Relaxed structures: P-3m1 Ag2F(01-11) on Fm-3m Cu(110)

4 cells of Ag2F(01-11) on 8 of Cu(110), with [11-2-3] along [1-1-1]; the film is strained by +1.9% and −5.0% in the plane and +2.8% along its normal. The learned potential PET-MAD placed the film on the substrate, for up to three pairs of terminations. DFT then relaxed up to 6 Å on each side of the interface, with the rest of the substrate held and the rest of the film rigid, and the same atoms of each slab alone.

The interface (40 Ag, 80 Cu and 20 F atoms), relaxed in r2SCAN+rVV10:
140
Lattice="5.0479 3.5694 0 -5.0479 10.7081 0 0 0 38.4" pbc="T T F"
Cu 1.266 1.783 7.602
Cu -1.258 5.352 7.602
Cu 1.266 5.352 7.602
Cu 3.789 5.352 7.602
Cu -3.782 8.922 7.602
Cu -1.258 8.921 7.602
Cu 1.266 8.921 7.602
Cu -1.258 12.491 7.602
Cu 0.004 3.568 8.737
Cu 2.528 3.568 8.737
Cu -2.52 7.137 8.737
Cu 0.004 7.137 8.737
Cu 2.528 7.137 8.737
Cu -5.044 10.706 8.737
Cu -2.52 10.706 8.737
Cu 0.004 10.706 8.737
Cu 1.267 1.785 10.034
Cu -1.257 5.354 10.034
Cu 1.267 5.354 10.034
Cu 3.791 5.354 10.034
Cu -3.781 8.924 10.034
Cu -1.257 8.924 10.034
Cu 1.267 8.924 10.034
Cu -1.257 12.493 10.034
Cu 0.001 0 11.269
Cu 0.001 3.569 11.269
Cu 2.525 3.569 11.269
Cu -2.523 7.139 11.269
Cu 0.001 7.139 11.269
Cu 2.525 7.139 11.269
Cu -2.523 10.708 11.269
Cu 0.001 10.708 11.269
Cu 1.262 1.785 12.508
Cu -1.262 5.354 12.508
Cu 1.262 5.354 12.508
Cu 3.786 5.354 12.508
Cu -3.786 8.924 12.508
Cu -1.262 8.924 12.508
Cu 1.262 8.924 12.508
Cu -1.262 12.493 12.508
Cu -0.006 3.576 13.778
Cu 2.514 3.575 13.79
Cu 5.038 3.568 13.762
Cu -2.522 7.139 13.767
Cu 0.005 7.137 13.795
Cu 2.525 7.138 13.782
Cu -2.53 10.703 13.768
Cu -0.001 10.707 13.772
Cu 1.242 1.777 15.01
Cu -1.26 5.365 15.039
Cu 3.772 5.351 15.038
Cu -3.794 8.92 15.01
Cu -1.254 8.927 15.011
Cu 1.27 8.93 15.021
Cu -1.283 12.484 15.002
Cu 1.257 5.361 15.056
Cu 5.012 3.544 16.233
Cu -2.51 7.161 16.246
Cu -0.019 3.568 16.267
Cu 2.479 3.552 16.303
Cu 0.024 7.16 16.321
Cu 2.528 7.15 16.288
Cu -2.545 10.695 16.255
Cu 0.002 10.715 16.268
Cu 1.207 1.728 17.503
Cu -3.796 8.924 17.543
Cu -1.266 8.948 17.519
Cu 1.282 8.974 17.528
Cu -1.282 12.467 17.497
Cu 3.72 5.29 17.553
Cu -1.225 5.422 17.562
Cu 1.249 5.362 17.646
Cu -0.068 3.507 18.679
Cu -2.556 7.175 18.707
Cu 2.559 7.207 18.722
Cu -2.55 10.686 18.717
Cu -0.004 10.753 18.74
Cu -0.002 14.24 18.691
Cu 2.429 3.384 18.752
Cu 0.05 7.314 18.799
Ag 3.581 5.1 20.242
Ag -1.177 5.601 20.274
F -1.209 10.736 20.526
F 2.609 2.813 20.725
F -0.115 7.959 20.766
Ag -2.499 8.772 20.766
Ag -0.146 12.798 20.838
Ag 1.245 9.967 20.934
Ag -3.776 11.532 20.882
F 1.19 5.372 21.1
Ag 0.172 3.356 21.196
Ag 2.246 7.325 21.251
F 0.129 9.812 23.145
Ag -1.015 7.822 23.181
Ag -2.262 10.464 23.229
F -1.055 12.441 23.176
Ag 0.007 0.229 23.301
F 2.725 4.417 23.343
Ag -3.756 8.235 23.313
Ag 1.625 2.397 23.35
Ag 0.284 5.11 23.354
Ag -2.452 5.596 23.365
F 1.337 7.178 23.416
Ag -1.234 2.852 23.459
Ag 0.207 1.965 25.745
F 4.139 3.5 25.722
Ag 1.764 4.143 25.683
Ag -1.055 4.642 25.745
F 2.877 6.177 25.722
Ag 0.502 6.82 25.683
Ag -2.317 7.32 25.745
F 1.615 8.854 25.722
Ag -0.76 9.497 25.683
Ag -3.579 9.996 25.745
F 0.353 11.531 25.722
Ag -2.022 12.174 25.683
F -0.674 1.659 28.134
Ag 3.194 3.245 28.104
Ag 0.403 3.684 28.127
F -1.936 4.336 28.134
Ag 1.932 5.922 28.104
Ag -0.858 6.361 28.127
F -3.198 7.013 28.134
Ag 0.671 8.599 28.104
Ag -2.12 9.038 28.127
F -4.46 9.69 28.134
Ag -0.591 11.276 28.104
Ag -3.382 11.715 28.127
Ag 1.743 2.668 30.51
Ag 3.305 4.937 30.488
Ag 0.481 5.346 30.51
Ag 2.043 7.614 30.488
Ag -0.781 8.023 30.51
Ag 0.781 10.292 30.488
Ag -2.043 10.7 30.51
Ag -0.481 12.969 30.488
F 0.617 0.683 30.834
F -0.645 3.361 30.834
F -1.907 6.038 30.834
F -3.169 8.715 30.834

The strained slab of P-3m1 Ag2F(01-11) alone (40 Ag and 20 F atoms), relaxed in r2SCAN+rVV10:
60
Lattice="5.0479 3.5694 0 -5.0479 10.7081 0 0 0 24" pbc="T T F"
F 2.605 2.759 6.937
F 1.343 5.435 6.938
F 0.081 8.113 6.937
F -1.181 10.79 6.937
Ag 0.214 3.437 7.217
Ag 3.703 4.755 7.248
Ag -1.048 6.114 7.217
Ag 2.44 7.432 7.248
Ag -2.31 8.791 7.217
Ag 1.179 10.109 7.247
Ag -3.572 11.469 7.217
Ag -0.083 12.786 7.248
Ag 0.033 0.203 9.611
Ag 1.558 2.425 9.586
Ag -1.229 2.88 9.611
F 2.658 4.444 9.599
Ag 0.296 5.102 9.586
Ag -2.491 5.557 9.611
F 1.396 7.121 9.599
Ag -0.965 7.779 9.586
Ag -3.753 8.234 9.611
F 0.134 9.798 9.599
Ag -2.228 10.456 9.586
F -1.128 12.476 9.599
Ag 0.189 1.957 12.029
F 4.121 3.492 12.006
Ag 1.746 4.135 11.967
Ag -1.073 4.634 12.029
F 2.859 6.169 12.006
Ag 0.484 6.812 11.967
Ag -2.335 7.311 12.029
F 1.597 8.846 12.006
Ag -0.778 9.489 11.967
Ag -3.597 9.989 12.029
F 0.335 11.523 12.006
Ag -2.04 12.166 11.967
F -0.692 1.651 14.418
Ag 3.176 3.237 14.387
Ag 0.385 3.676 14.411
F -1.954 4.328 14.418
Ag 1.914 5.914 14.387
Ag -0.877 6.353 14.411
F -3.216 7.005 14.418
Ag 0.652 8.591 14.387
Ag -2.139 9.03 14.411
F -4.478 9.682 14.418
Ag -0.61 11.268 14.387
Ag -3.401 11.707 14.411
Ag 1.725 2.66 16.794
Ag 3.287 4.929 16.772
Ag 0.463 5.338 16.794
Ag 2.025 7.606 16.772
Ag -0.799 8.015 16.794
Ag 0.763 10.284 16.772
Ag -2.061 10.692 16.794
Ag -0.499 12.961 16.772
F 0.599 0.675 17.118
F -0.663 3.353 17.118
F -1.925 6.03 17.118
F -3.187 8.707 17.118
